Relaxed structures: P4/mbm Ta3B2(100) on R-3m Ti5Al2C3(0001)

5 cells of Ta3B2(100) on 12 of Ti5Al2C3(0001), with [010] along [1-210]; the film is strained by −0.8% and −3.0% in the plane and +0.9% along its normal. The learned potential PET-MAD placed the film on the substrate, for up to three pairs of terminations. DFT then relaxed up to 6 Å on each side of the interface, with the rest of the substrate held and the rest of the film rigid, and the same atoms of each slab alone.

The interface (24 Al, 40 B, 36 C, 60 Ta and 60 Ti atoms), relaxed in r2SCAN+rVV10:
220
Lattice="-6.1219 0 0 0 -15.9051 0 0 0 40.96" pbc="T T F"
Al -4.586 -15.024 6.8
Al -1.525 -15.024 6.8
Al -6.116 -12.373 6.8
Al -3.055 -12.373 6.8
Al -4.586 -9.722 6.8
Al -1.525 -9.722 6.8
Al -6.116 -7.071 6.8
Al -3.055 -7.071 6.8
Al -4.586 -4.42 6.8
Al -1.525 -4.42 6.8
Al -6.116 -1.769 6.8
Al -3.055 -1.769 6.8
Ti -4.59 -13.255 9.029
Ti -1.53 -13.255 9.029
Ti -6.121 -10.604 9.029
Ti -3.06 -10.604 9.029
Ti -4.59 -7.953 9.029
Ti -1.53 -7.953 9.029
Ti -6.121 -5.302 9.029
Ti -3.06 -5.302 9.029
Ti -4.59 -2.651 9.029
Ti -1.53 -2.651 9.029
Ti -6.121 -0.001 9.029
Ti -3.06 -0.001 9.029
C -6.121 -14.139 10.19
C -3.06 -14.139 10.19
C -4.59 -11.488 10.19
C -1.529 -11.488 10.19
C -6.121 -8.837 10.19
C -3.06 -8.837 10.19
C -4.59 -6.186 10.19
C -1.529 -6.186 10.19
C -6.121 -3.535 10.19
C -3.06 -3.535 10.19
C -4.59 -0.884 10.19
C -1.529 -0.884 10.19
Ti -4.591 -15.022 11.333
Ti -1.53 -15.022 11.333
Ti -6.121 -12.371 11.333
Ti -3.06 -12.371 11.333
Ti -4.591 -9.72 11.333
Ti -1.53 -9.72 11.333
Ti -6.121 -7.07 11.333
Ti -3.06 -7.07 11.333
Ti -4.591 -4.419 11.333
Ti -1.53 -4.419 11.333
Ti -6.121 -1.768 11.333
Ti -3.06 -1.768 11.333
Al -4.591 -13.254 13.582
Al -1.53 -13.254 13.582
Al -3.061 -10.603 13.582
Al 0 -10.603 13.582
Al -4.591 -7.953 13.582
Al -1.53 -7.953 13.582
Al -3.061 -5.302 13.582
Al 0 -5.302 13.582
Al -4.591 -2.651 13.582
Al -1.53 -2.651 13.582
Al -3.061 0 13.582
Al 0 0 13.582
Ti -4.591 -15.021 15.865
Ti -1.53 -15.021 15.865
Ti -3.061 -12.371 15.865
Ti 0 -12.371 15.865
Ti -4.591 -9.72 15.865
Ti -1.53 -9.72 15.865
Ti -3.061 -7.069 15.865
Ti 0 -7.069 15.865
Ti -4.591 -4.418 15.865
Ti -1.53 -4.418 15.865
Ti -3.061 -1.767 15.865
Ti 0 -1.767 15.865
C -3.062 -14.14 16.941
C 0 -14.142 16.946
C -4.596 -11.486 16.94
C -1.532 -11.487 16.936
C -3.062 -8.836 16.934
C -0.002 -8.838 16.939
C -4.594 -6.189 16.935
C -1.531 -6.185 16.928
C -3.061 -3.529 16.942
C 0 -3.53 16.949
C -4.593 -0.882 16.952
C -1.53 -0.884 16.955
Ti -4.609 -13.253 18.23
Ti -1.521 -13.262 18.228
Ti -3.072 -10.6 18.219
Ti -0.001 -10.602 18.241
Ti -4.601 -7.952 18.226
Ti -1.527 -7.96 18.223
Ti -6.119 -5.304 18.229
Ti -3.068 -5.311 18.204
Ti -4.604 -2.646 18.248
Ti -3.054 -0.002 18.246
Ti -0.004 -15.902 18.273
Ti -1.52 -2.65 18.254
C -4.622 -15.009 19.529
C -1.52 -15.018 19.542
C -0.009 -12.379 19.525
C -3.057 -12.344 19.472
C -4.625 -9.733 19.52
C -1.53 -9.695 19.531
C -6.11 -7.085 19.532
C -3.074 -7.056 19.462
C -4.625 -4.42 19.484
C -1.514 -4.446 19.496
C -3.051 -1.775 19.55
C -6.115 -1.797 19.609
Ti -3.095 -14.087 20.525
Ti -1.523 -11.46 20.544
Ti -3.138 -8.805 20.532
Ti -1.527 -6.213 20.531
Ti -3.077 -3.626 20.519
Ti -4.583 -11.544 20.644
Ti -4.568 -6.158 20.638
Ti -4.561 -0.856 20.643
Ti -0.012 -14.082 20.715
Ti -6.104 -8.81 20.658
Ti -0.018 -3.608 20.709
Ti -1.518 -0.88 20.672
B -4.375 -13.595 22.433
B -4.252 -7.429 22.526
B -4.368 -4.152 22.475
B -4.199 -10.398 22.587
B -4.255 -0.948 22.797
Ta -2.572 -12.116 22.947
Ta -2.607 -5.696 22.926
Ta -2.561 -15.271 22.963
Ta -2.348 -8.906 23.026
Ta -2.549 -2.515 22.971
Ta -5.745 -15.283 23.639
Ta -5.781 -12.044 23.586
Ta -5.792 -5.742 23.553
Ta -5.738 -2.516 23.677
Ta -5.713 -8.903 23.779
B -1.33 -13.673 24.273
B -1.316 -10.504 24.334
B -1.322 -7.29 24.326
B -1.342 -4.126 24.27
B -1.321 -0.946 24.3
Ta -3.717 -13.662 24.838
Ta -3.719 -4.137 24.844
Ta -3.694 -10.482 24.887
Ta -3.701 -7.311 24.869
Ta -3.69 -0.946 24.951
B -6.094 -13.663 25.47
B -6.087 -10.499 25.531
B -6.09 -7.296 25.521
B -6.1 -4.138 25.47
B -6.099 -0.944 25.524
Ta -1.712 -15.25 26.011
Ta -1.717 -12.089 26.012
Ta -1.709 -8.896 26.034
Ta -1.718 -5.712 26.008
Ta -1.713 -2.55 26.013
Ta -4.804 -15.25 26.87
Ta -4.799 -12.085 26.86
Ta -4.798 -8.896 26.875
Ta -4.802 -5.715 26.858
Ta -4.804 -2.547 26.869
B -3.036 -13.671 27.321
B -3.038 -10.493 27.33
B -3.038 -7.303 27.328
B -3.037 -4.128 27.322
B -3.038 -0.947 27.34
Ta -0.636 -13.671 28.003
Ta -0.636 -10.49 28.003
Ta -0.636 -7.309 28.003
Ta -0.636 -4.128 28.003
Ta -0.636 -0.947 28.003
B -4.365 -13.668 28.678
B -4.365 -10.487 28.678
B -4.365 -7.306 28.678
B -4.365 -4.125 28.678
B -4.365 -0.944 28.678
Ta -2.612 -15.261 29.101
Ta -2.612 -12.079 29.101
Ta -2.612 -8.899 29.101
Ta -2.612 -5.718 29.101
Ta -2.612 -2.536 29.101
Ta -5.668 -15.261 30.003
Ta -5.668 -12.08 30.003
Ta -5.668 -8.899 30.003
Ta -5.668 -5.718 30.003
Ta -5.668 -2.537 30.003
B -1.297 -13.671 30.418
B -1.297 -10.489 30.418
B -1.297 -7.308 30.418
B -1.297 -4.127 30.418
B -1.297 -0.946 30.418
Ta -3.706 -13.671 31.111
Ta -3.706 -10.49 31.111
Ta -3.706 -7.309 31.111
Ta -3.706 -4.128 31.111
Ta -3.706 -0.947 31.111
B -6.045 -13.671 31.835
B -6.045 -10.49 31.835
B -6.045 -7.309 31.835
B -6.045 -4.128 31.835
B -6.045 -0.947 31.835
Ta -1.671 -15.262 32.184
Ta -1.671 -12.081 32.184
Ta -1.671 -8.9 32.184
Ta -1.671 -5.719 32.184
Ta -1.671 -2.538 32.184
Ta -4.752 -15.261 33.138
Ta -4.752 -12.08 33.138
Ta -4.752 -8.899 33.138
Ta -4.752 -5.718 33.138
Ta -4.752 -2.537 33.138
B -2.957 -13.67 33.332
B -2.957 -10.489 33.332
B -2.957 -7.308 33.332
B -2.957 -4.127 33.332
B -2.957 -0.946 33.332
Ta -0.801 -13.677 34.204
Ta -0.801 -10.495 34.204
Ta -0.801 -7.314 34.204
Ta -0.801 -4.133 34.204
Ta -0.801 -0.952 34.204

The strained slab of P4/mbm Ta3B2(100) alone (40 B and 60 Ta atoms), relaxed in r2SCAN+rVV10:
100
Lattice="-6.1219 0 0 0 -15.9051 0 0 0 25.6" pbc="T T F"
B -4.333 -13.672 7.025
B -4.333 -10.491 7.025
B -4.333 -7.31 7.025
B -4.333 -4.129 7.025
B -4.333 -0.948 7.025
Ta -2.72 -15.262 7.256
Ta -2.72 -12.082 7.256
Ta -2.72 -8.9 7.256
Ta -2.72 -5.72 7.256
Ta -2.72 -2.538 7.256
Ta -5.733 -15.262 8.017
Ta -5.733 -12.082 8.017
Ta -5.733 -8.9 8.017
Ta -5.733 -5.719 8.016
Ta -5.733 -2.538 8.017
B -1.381 -13.672 8.549
B -1.381 -10.491 8.549
B -1.381 -7.31 8.549
B -1.381 -4.129 8.549
B -1.381 -0.948 8.549
Ta -3.72 -13.672 9.249
Ta -3.72 -10.491 9.249
Ta -3.72 -7.31 9.249
Ta -3.72 -4.129 9.249
Ta -3.72 -0.948 9.249
B -0.003 -13.672 9.821
B -0.003 -10.491 9.821
B -0.003 -7.31 9.821
B -0.003 -4.129 9.821
B -0.003 -0.948 9.821
Ta -1.722 -15.263 10.322
Ta -1.722 -12.082 10.322
Ta -1.722 -8.901 10.322
Ta -1.722 -5.72 10.322
Ta -1.722 -2.538 10.322
Ta -4.833 -15.262 11.208
Ta -4.833 -12.081 11.208
Ta -4.833 -8.9 11.208
Ta -4.833 -5.719 11.208
Ta -4.833 -2.538 11.208
B -3.053 -13.672 11.662
B -3.053 -10.491 11.662
B -3.053 -7.31 11.662
B -3.053 -4.129 11.662
B -3.053 -0.948 11.662
Ta -0.66 -13.673 12.334
Ta -0.66 -10.492 12.334
Ta -0.66 -7.311 12.334
Ta -0.66 -4.13 12.334
Ta -0.66 -0.949 12.334
B -4.389 -13.67 13.009
B -4.389 -10.489 13.009
B -4.389 -7.308 13.009
B -4.389 -4.127 13.009
B -4.389 -0.946 13.009
Ta -2.636 -15.262 13.432
Ta -2.636 -12.082 13.432
Ta -2.636 -8.9 13.432
Ta -2.636 -5.72 13.432
Ta -2.636 -2.538 13.432
Ta -5.692 -15.263 14.334
Ta -5.692 -12.082 14.334
Ta -5.692 -8.901 14.334
Ta -5.692 -5.72 14.334
Ta -5.692 -2.538 14.334
B -1.321 -13.672 14.749
B -1.321 -10.492 14.749
B -1.321 -7.31 14.749
B -1.321 -4.129 14.749
B -1.321 -0.948 14.749
Ta -3.73 -13.673 15.442
Ta -3.73 -10.492 15.442
Ta -3.73 -7.311 15.442
Ta -3.73 -4.13 15.442
Ta -3.73 -0.949 15.442
B -6.069 -13.673 16.166
B -6.069 -10.492 16.166
B -6.069 -7.311 16.166
B -6.069 -4.13 16.166
B -6.069 -0.949 16.166
Ta -1.694 -15.264 16.515
Ta -1.694 -12.083 16.515
Ta -1.694 -8.902 16.515
Ta -1.694 -5.721 16.515
Ta -1.694 -2.54 16.515
Ta -4.776 -15.263 17.469
Ta -4.776 -12.082 17.469
Ta -4.776 -8.901 17.469
Ta -4.776 -5.72 17.469
Ta -4.776 -2.539 17.469
B -2.981 -13.672 17.663
B -2.981 -10.491 17.663
B -2.981 -7.31 17.663
B -2.981 -4.129 17.663
B -2.981 -0.948 17.663
Ta -0.824 -13.678 18.535
Ta -0.824 -10.498 18.535
Ta -0.824 -7.316 18.535
Ta -0.824 -4.135 18.535
Ta -0.824 -0.954 18.535

The interface (24 Al, 40 B, 36 C, 60 Ta and 60 Ti atoms), relaxed in r2SCAN+rVV10:
220
Lattice="-6.1219 0 0 0 -15.9051 0 0 0 40.32" pbc="T T F"
Al -4.586 -15.024 6.632
Al -1.525 -15.024 6.632
Al -6.116 -12.373 6.632
Al -3.055 -12.373 6.632
Al -4.586 -9.722 6.632
Al -1.525 -9.722 6.632
Al -6.116 -7.071 6.632
Al -3.055 -7.071 6.632
Al -4.586 -4.42 6.632
Al -1.525 -4.42 6.632
Al -6.116 -1.769 6.632
Al -3.055 -1.769 6.632
Ti -4.59 -13.255 8.861
Ti -1.53 -13.255 8.861
Ti -6.121 -10.604 8.861
Ti -3.06 -10.604 8.861
Ti -4.59 -7.953 8.861
Ti -1.53 -7.953 8.861
Ti -6.121 -5.302 8.861
Ti -3.06 -5.302 8.861
Ti -4.59 -2.651 8.861
Ti -1.53 -2.651 8.861
Ti -6.121 -0.001 8.861
Ti -3.06 -0.001 8.861
C -6.121 -14.139 10.022
C -3.06 -14.139 10.022
C -4.59 -11.488 10.022
C -1.529 -11.488 10.022
C -6.121 -8.837 10.022
C -3.06 -8.837 10.022
C -4.59 -6.186 10.022
C -1.529 -6.186 10.022
C -6.121 -3.535 10.022
C -3.06 -3.535 10.022
C -4.59 -0.884 10.022
C -1.529 -0.884 10.022
Ti -4.591 -15.022 11.165
Ti -1.53 -15.022 11.165
Ti -6.121 -12.371 11.165
Ti -3.06 -12.371 11.165
Ti -4.591 -9.72 11.165
Ti -1.53 -9.72 11.165
Ti -6.121 -7.07 11.165
Ti -3.06 -7.07 11.165
Ti -4.591 -4.419 11.165
Ti -1.53 -4.419 11.165
Ti -6.121 -1.768 11.165
Ti -3.06 -1.768 11.165
Al -4.591 -13.254 13.414
Al -1.53 -13.254 13.414
Al -3.061 -10.603 13.414
Al 0 -10.603 13.414
Al -4.591 -7.953 13.414
Al -1.53 -7.953 13.414
Al -3.061 -5.302 13.414
Al 0 -5.302 13.414
Al -4.591 -2.651 13.414
Al -1.53 -2.651 13.414
Al -3.061 0 13.414
Al 0 0 13.414
Ti -4.591 -15.021 15.698
Ti -1.53 -15.021 15.698
Ti -3.061 -12.371 15.698
Ti 0 -12.371 15.698
Ti -4.591 -9.72 15.698
Ti -1.53 -9.72 15.698
Ti -3.061 -7.069 15.698
Ti 0 -7.069 15.698
Ti -4.591 -4.418 15.698
Ti -1.53 -4.418 15.698
Ti -3.061 -1.767 15.698
Ti 0 -1.767 15.698
C -6.121 -14.138 16.781
C -3.063 -14.138 16.776
C -4.594 -11.489 16.774
C -1.53 -11.489 16.765
C -6.12 -8.838 16.766
C -3.061 -8.835 16.757
C -4.593 -6.186 16.773
C -1.529 -6.182 16.767
C -6.121 -3.537 16.782
C -3.062 -3.534 16.776
C -4.593 -0.883 16.783
C -1.53 -0.886 16.783
Ti -3.076 -10.603 18.037
Ti -1.515 -7.965 18.028
Ti -6.117 -15.899 18.085
Ti -3.069 -15.902 18.068
Ti -1.525 -13.255 18.064
Ti -4.603 -13.25 18.084
Ti -6.106 -10.596 18.061
Ti -4.603 -7.958 18.055
Ti -6.115 -5.312 18.083
Ti -3.067 -5.307 18.059
Ti -4.599 -2.653 18.086
Ti -1.525 -2.662 18.069
C -3.071 -12.334 19.33
C -1.515 -9.67 19.298
C -3.095 -7.082 19.286
C -3.072 -1.771 19.334
C -4.616 -15.028 19.4
C -1.529 -14.995 19.353
C -6.101 -12.373 19.395
C -4.609 -9.755 19.351
C -6.068 -7.105 19.36
C -1.519 -4.462 19.37
C -4.62 -4.436 19.391
C -6.093 -1.79 19.392
Ti -1.505 -11.371 20.293
Ti -3.119 -8.838 20.329
Ti -1.526 -6.361 20.324
Ti -3.09 -14.08 20.395
Ti -3.066 -3.568 20.404
Ti -1.524 -0.894 20.377
Ti -0.02 -14.108 20.53
Ti -4.575 -11.491 20.538
Ti -4.559 -6.19 20.51
Ti -0.043 -3.552 20.539
Ti -4.553 -0.882 20.495
Ti -6.064 -8.857 20.576
Ta -1.904 -15.153 22.607
Ta -2.009 -12.065 22.631
Ta -1.878 -8.776 22.57
Ta -2.004 -5.494 22.63
Ta -1.907 -2.428 22.625
B -0.252 -10.459 22.727
B -0.283 -7.111 22.801
B -0.194 -0.829 22.771
B -0.325 -13.554 23.003
B -0.324 -4.014 23.008
Ta -4.092 -13.57 23.291
Ta -4.019 -10.341 23.301
Ta -4.014 -7.238 23.297
Ta -4.095 -3.997 23.302
Ta -4.014 -0.825 23.37
B -1.624 -10.396 24.203
B -1.63 -7.169 24.207
B -1.62 -13.59 24.282
B -1.614 -3.99 24.294
B -1.611 -0.83 24.264
Ta -5.947 -15.16 24.645
Ta -5.947 -11.951 24.617
Ta -5.963 -8.787 24.568
Ta -5.947 -5.62 24.626
Ta -5.948 -2.406 24.646
Ta -2.954 -15.147 25.512
Ta -2.95 -11.967 25.484
Ta -2.954 -8.785 25.471
Ta -2.953 -5.607 25.49
Ta -2.955 -2.425 25.512
B -4.673 -13.554 25.924
B -4.681 -10.37 25.909
B -4.682 -7.204 25.912
B -4.673 -4.016 25.928
B -4.676 -0.832 25.938
Ta -0.96 -13.553 26.617
Ta -0.961 -10.375 26.59
Ta -0.961 -7.2 26.594
Ta -0.959 -4.019 26.622
Ta -0.963 -0.833 26.615
B -3.345 -10.376 27.249
B -3.35 -13.554 27.259
B -3.347 -7.199 27.25
B -3.35 -4.019 27.263
B -3.347 -0.834 27.269
Ta -5.104 -15.149 27.712
Ta -5.104 -11.967 27.712
Ta -5.104 -8.786 27.712
Ta -5.104 -5.605 27.712
Ta -5.104 -2.424 27.712
Ta -2.045 -15.149 28.613
Ta -2.045 -11.968 28.613
Ta -2.045 -8.787 28.613
Ta -2.045 -5.606 28.613
Ta -2.045 -2.425 28.613
B -0.287 -13.558 29.051
B -0.287 -10.377 29.051
B -0.287 -7.196 29.051
B -0.287 -4.015 29.051
B -0.287 -0.834 29.051
Ta -4.028 -13.558 29.706
Ta -4.028 -10.377 29.706
Ta -4.028 -7.196 29.706
Ta -4.028 -4.015 29.706
Ta -4.028 -0.834 29.706
B -1.622 -13.559 30.385
B -1.622 -10.378 30.385
B -1.622 -7.197 30.385
B -1.622 -4.016 30.385
B -1.622 -0.835 30.385
Ta -6.006 -15.149 30.835
Ta -6.006 -11.968 30.835
Ta -6.006 -8.787 30.835
Ta -6.006 -5.606 30.835
Ta -6.006 -2.425 30.835
Ta -2.92 -15.15 31.669
Ta -2.92 -11.969 31.669
Ta -2.92 -8.788 31.669
Ta -2.92 -5.607 31.669
Ta -2.92 -2.426 31.669
B -4.753 -13.558 32.083
B -4.753 -10.377 32.083
B -4.753 -7.196 32.083
B -4.753 -4.015 32.083
B -4.753 -0.834 32.083
Ta -0.965 -13.559 32.977
Ta -0.965 -10.378 32.977
Ta -0.965 -7.197 32.977
Ta -0.965 -4.016 32.977
Ta -0.965 -0.835 32.977
B -3.409 -13.559 33.271
B -3.409 -10.378 33.271
B -3.409 -7.197 33.271
B -3.409 -4.016 33.271
B -3.409 -0.835 33.271
Ta -4.913 -15.148 33.769
Ta -4.913 -11.967 33.769
Ta -4.913 -8.786 33.769
Ta -4.913 -5.605 33.769
Ta -4.913 -2.424 33.769

The strained slab of P4/mbm Ta3B2(100) alone (40 B and 60 Ta atoms), relaxed in r2SCAN+rVV10:
100
Lattice="-6.1219 0 0 0 -15.9051 0 0 0 25.6" pbc="T T F"
Ta -1.887 -15.171 7.158
Ta -1.887 -11.99 7.158
Ta -1.887 -8.809 7.158
Ta -1.887 -5.628 7.158
Ta -1.887 -2.447 7.158
B -0.39 -13.581 7.657
B -0.39 -10.4 7.657
B -0.39 -7.219 7.657
B -0.39 -4.038 7.657
B -0.39 -0.857 7.657
Ta -4.049 -13.581 7.969
Ta -4.049 -10.4 7.969
Ta -4.049 -7.219 7.969
Ta -4.049 -4.038 7.969
Ta -4.049 -0.857 7.969
B -1.71 -13.581 8.865
B -1.71 -10.4 8.865
B -1.71 -7.219 8.865
B -1.71 -4.038 8.865
B -1.71 -0.857 8.865
Ta -5.97 -15.171 9.265
Ta -5.97 -11.99 9.265
Ta -5.97 -8.809 9.265
Ta -5.97 -5.628 9.265
Ta -5.97 -2.447 9.265
Ta -2.967 -15.171 10.117
Ta -2.967 -11.99 10.117
Ta -2.967 -8.809 10.117
Ta -2.967 -5.628 10.117
Ta -2.967 -2.447 10.117
B -4.684 -13.581 10.567
B -4.684 -10.4 10.567
B -4.684 -7.219 10.567
B -4.684 -4.037 10.567
B -4.684 -0.857 10.567
Ta -0.971 -13.581 11.244
Ta -0.971 -10.4 11.244
Ta -0.971 -7.219 11.244
Ta -0.971 -4.038 11.244
Ta -0.971 -0.857 11.244
B -3.358 -13.581 11.898
B -3.358 -10.4 11.898
B -3.358 -7.219 11.898
B -3.358 -4.038 11.898
B -3.358 -0.857 11.898
Ta -5.114 -15.171 12.35
Ta -5.114 -11.99 12.35
Ta -5.114 -8.809 12.35
Ta -5.114 -5.628 12.35
Ta -5.114 -2.447 12.35
Ta -2.054 -15.172 13.252
Ta -2.054 -11.991 13.252
Ta -2.054 -8.81 13.252
Ta -2.054 -5.628 13.252
Ta -2.054 -2.447 13.252
B -0.296 -13.581 13.69
B -0.296 -10.4 13.69
B -0.296 -7.219 13.69
B -0.296 -4.038 13.69
B -0.296 -0.857 13.69
Ta -4.037 -13.581 14.345
Ta -4.037 -10.4 14.345
Ta -4.037 -7.219 14.345
Ta -4.037 -4.038 14.345
Ta -4.037 -0.857 14.345
B -1.631 -13.581 15.024
B -1.631 -10.4 15.024
B -1.631 -7.219 15.024
B -1.631 -4.038 15.024
B -1.631 -0.857 15.024
Ta -6.015 -15.172 15.474
Ta -6.015 -11.991 15.474
Ta -6.015 -8.81 15.474
Ta -6.015 -5.629 15.474
Ta -6.015 -2.448 15.474
Ta -2.93 -15.172 16.308
Ta -2.93 -11.992 16.308
Ta -2.93 -8.81 16.308
Ta -2.93 -5.63 16.308
Ta -2.93 -2.448 16.308
B -4.762 -13.581 16.721
B -4.762 -10.4 16.721
B -4.762 -7.219 16.721
B -4.762 -4.038 16.721
B -4.762 -0.857 16.721
Ta -0.974 -13.581 17.616
Ta -0.974 -10.4 17.616
Ta -0.974 -7.219 17.616
Ta -0.974 -4.038 17.616
Ta -0.974 -0.857 17.616
B -3.418 -13.582 17.91
B -3.418 -10.401 17.91
B -3.418 -7.22 17.91
B -3.418 -4.039 17.91
B -3.418 -0.858 17.91
Ta -4.923 -15.171 18.407
Ta -4.923 -11.99 18.407
Ta -4.923 -8.809 18.407
Ta -4.923 -5.628 18.407
Ta -4.923 -2.447 18.407

The interface (24 Al, 40 B, 36 C, 60 Ta and 60 Ti atoms), relaxed in r2SCAN+rVV10:
220
Lattice="-6.1219 0 0 0 -15.9051 0 0 0 40.32" pbc="T T F"
Ti -3.062 -14.137 6.905
Ti -0.001 -14.137 6.905
Ti -4.593 -11.486 6.905
Ti -1.532 -11.486 6.905
Ti -3.062 -8.835 6.905
Ti -0.001 -8.835 6.905
Ti -4.593 -6.184 6.905
Ti -1.532 -6.184 6.905
Ti -3.062 -3.534 6.905
Ti -0.001 -3.534 6.905
Ti -4.593 -0.883 6.905
Ti -1.532 -0.883 6.905
C -4.591 -13.254 7.95
C -1.531 -13.254 7.95
C -3.061 -10.603 7.95
C 0 -10.603 7.95
C -4.591 -7.953 7.95
C -1.531 -7.953 7.95
C -3.061 -5.302 7.95
C 0 -5.302 7.95
C -4.591 -2.651 7.95
C -1.531 -2.651 7.95
C -3.061 0 7.95
C 0 0 7.95
Ti -4.593 -15.02 9.269
Ti -1.532 -15.02 9.269
Ti -3.063 -12.369 9.269
Ti -0.002 -12.369 9.269
Ti -4.593 -9.718 9.269
Ti -1.532 -9.718 9.269
Ti -3.063 -7.067 9.269
Ti -0.002 -7.067 9.269
Ti -4.593 -4.417 9.269
Ti -1.532 -4.417 9.269
Ti -3.063 -1.766 9.269
Ti -0.002 -1.766 9.269
C -6.121 -14.138 10.549
C -3.06 -14.138 10.549
C -4.59 -11.487 10.549
C -1.529 -11.487 10.549
C -6.121 -8.836 10.549
C -3.06 -8.836 10.549
C -4.59 -6.185 10.549
C -1.529 -6.185 10.549
C -6.121 -3.534 10.549
C -3.06 -3.534 10.549
C -4.59 -0.883 10.549
C -1.529 -0.883 10.549
Ti -4.591 -13.254 11.624
Ti -1.53 -13.254 11.624
Ti -3.061 -10.603 11.624
Ti 0 -10.603 11.624
Ti -4.591 -7.953 11.624
Ti -1.53 -7.953 11.624
Ti -3.061 -5.302 11.624
Ti 0 -5.302 11.624
Ti -4.591 -2.651 11.624
Ti -1.53 -2.651 11.624
Ti -3.061 0 11.624
Ti 0 0 11.624
Al -4.591 -15.021 13.907
Al -1.53 -15.021 13.907
Al -3.061 -12.371 13.907
Al 0 -12.371 13.907
Al -4.591 -9.72 13.907
Al -1.53 -9.72 13.907
Al -3.061 -7.069 13.907
Al 0 -7.069 13.907
Al -4.591 -4.418 13.907
Al -1.53 -4.418 13.907
Al -3.061 -1.767 13.907
Al 0 -1.767 13.907
Ti -1.563 -13.275 16.147
Ti -6.109 -10.581 16.144
Ti -1.543 -2.658 16.131
Ti -4.598 -2.646 16.144
Ti -4.589 -13.268 16.187
Ti -3.087 -10.591 16.161
Ti -4.586 -7.96 16.219
Ti -1.534 -7.951 16.191
Ti -6.114 -5.34 16.169
Ti -3.049 -5.34 16.163
Ti -3.107 0 16.207
Ti -0.007 -0.015 16.192
C -1.553 -11.492 17.234
C -6.121 -3.577 17.234
C -3.066 -3.526 17.249
C -0.019 -14.155 17.298
C -4.568 -11.479 17.321
C -6.11 -8.835 17.339
C -1.51 -6.207 17.33
C -1.562 -0.914 17.302
C -3.109 -14.127 17.378
C -3.091 -8.832 17.359
C -4.575 -6.212 17.369
C -4.616 -0.901 17.374
Ti -0.01 -12.329 18.309
Ti -1.582 -15.026 18.41
Ti -1.556 -9.734 18.364
Ti -4.526 -4.427 18.379
Ti -1.575 -4.396 18.391
Ti -0.032 -1.875 18.417
Ti -3.016 -12.341 18.487
Ti -6.103 -7.063 18.516
Ti -3.08 -1.812 18.471
Ti -4.654 -15.049 18.6
Ti -4.629 -9.767 18.56
Ti -3.003 -7.074 18.552
Al -5.992 -3.953 20.306
Al -0.493 -10.862 20.395
Al -0.328 -0.27 20.416
Al -0.512 -13.58 20.468
Al -1.237 -8.431 20.66
Al -1.414 -5.838 20.746
Al -1.587 -2.328 20.834
Al -2.986 -0.262 20.937
Al -3 -10.458 21.033
Al -3.283 -4.13 21.025
Al -2.901 -13.523 21.237
Al -3.264 -7.288 21.332
Ta -4.974 -2.156 21.749
Ta -4.958 -12.018 21.88
Ta -5.084 -8.917 21.857
Ta -5.128 -5.733 21.926
Ta -4.991 -14.957 22.082
B -2.803 -5.593 22.743
B -2.773 -2.406 22.738
B -2.737 -15.085 22.846
B -2.742 -11.922 22.802
B -2.801 -8.816 22.776
Ta -0.952 -3.999 23
Ta -0.931 -10.361 23.113
Ta -0.972 -7.208 23.142
Ta -0.92 -0.764 23.125
Ta -0.916 -13.509 23.215
Ta -4.069 -3.986 23.948
Ta -4.043 -10.361 24.025
Ta -4.067 -7.189 24.009
Ta -4.022 -0.806 24.007
Ta -4.004 -13.502 24.081
B -5.797 -2.399 24.346
B -5.759 -15.115 24.441
B -5.77 -11.926 24.423
B -5.796 -8.779 24.402
B -5.813 -5.582 24.376
Ta -2.024 -15.131 25.134
Ta -2.025 -11.923 25.128
Ta -2.049 -8.765 25.104
Ta -2.056 -5.569 25.078
Ta -2.035 -2.416 25.067
B -4.437 -2.407 25.749
B -4.432 -15.127 25.802
B -4.441 -11.926 25.811
B -4.448 -8.766 25.784
B -4.446 -5.574 25.754
Ta -0.062 -13.53 26.235
Ta -0.072 -10.343 26.225
Ta -0.079 -7.165 26.201
Ta -0.074 -3.991 26.184
Ta -0.064 -0.822 26.206
Ta -3.13 -13.532 27.121
Ta -3.134 -10.347 27.115
Ta -3.14 -7.166 27.103
Ta -3.138 -3.989 27.094
Ta -3.132 -0.816 27.106
B -1.38 -15.123 27.542
B -1.38 -11.942 27.542
B -1.38 -8.761 27.542
B -1.38 -5.58 27.542
B -1.38 -2.399 27.542
Ta -5.111 -15.122 28.218
Ta -5.111 -11.941 28.218
Ta -5.111 -8.76 28.218
Ta -5.111 -5.579 28.218
Ta -5.111 -2.398 28.218
B -2.721 -15.122 28.878
B -2.721 -11.941 28.878
B -2.721 -8.76 28.878
B -2.721 -5.579 28.878
B -2.721 -2.398 28.878
Ta -0.951 -13.532 29.327
Ta -0.951 -10.351 29.327
Ta -0.951 -7.17 29.327
Ta -0.951 -3.989 29.327
Ta -0.951 -0.808 29.327
Ta -4.037 -13.533 30.206
Ta -4.037 -10.352 30.206
Ta -4.037 -7.171 30.206
Ta -4.037 -3.989 30.206
Ta -4.037 -0.808 30.206
B -5.784 -15.123 30.699
B -5.784 -11.942 30.699
B -5.784 -8.761 30.699
B -5.784 -5.58 30.699
B -5.784 -2.399 30.699
Ta -2.052 -15.123 31.287
Ta -2.052 -11.942 31.287
Ta -2.052 -8.761 31.287
Ta -2.052 -5.58 31.287
Ta -2.052 -2.399 31.287
B -4.406 -15.125 31.971
B -4.406 -11.944 31.971
B -4.406 -8.763 31.971
B -4.406 -5.582 31.971
B -4.406 -2.401 31.971
Ta -0.047 -13.531 32.517
Ta -0.047 -10.35 32.517
Ta -0.047 -7.169 32.517
Ta -0.047 -3.988 32.517
Ta -0.047 -0.807 32.517
Ta -3.095 -13.529 33.286
Ta -3.095 -10.348 33.286
Ta -3.095 -7.167 33.286
Ta -3.095 -3.986 33.286
Ta -3.095 -0.805 33.286
B -1.464 -15.123 33.483
B -1.464 -11.942 33.483
B -1.464 -8.761 33.483
B -1.464 -5.58 33.483
B -1.464 -2.399 33.483
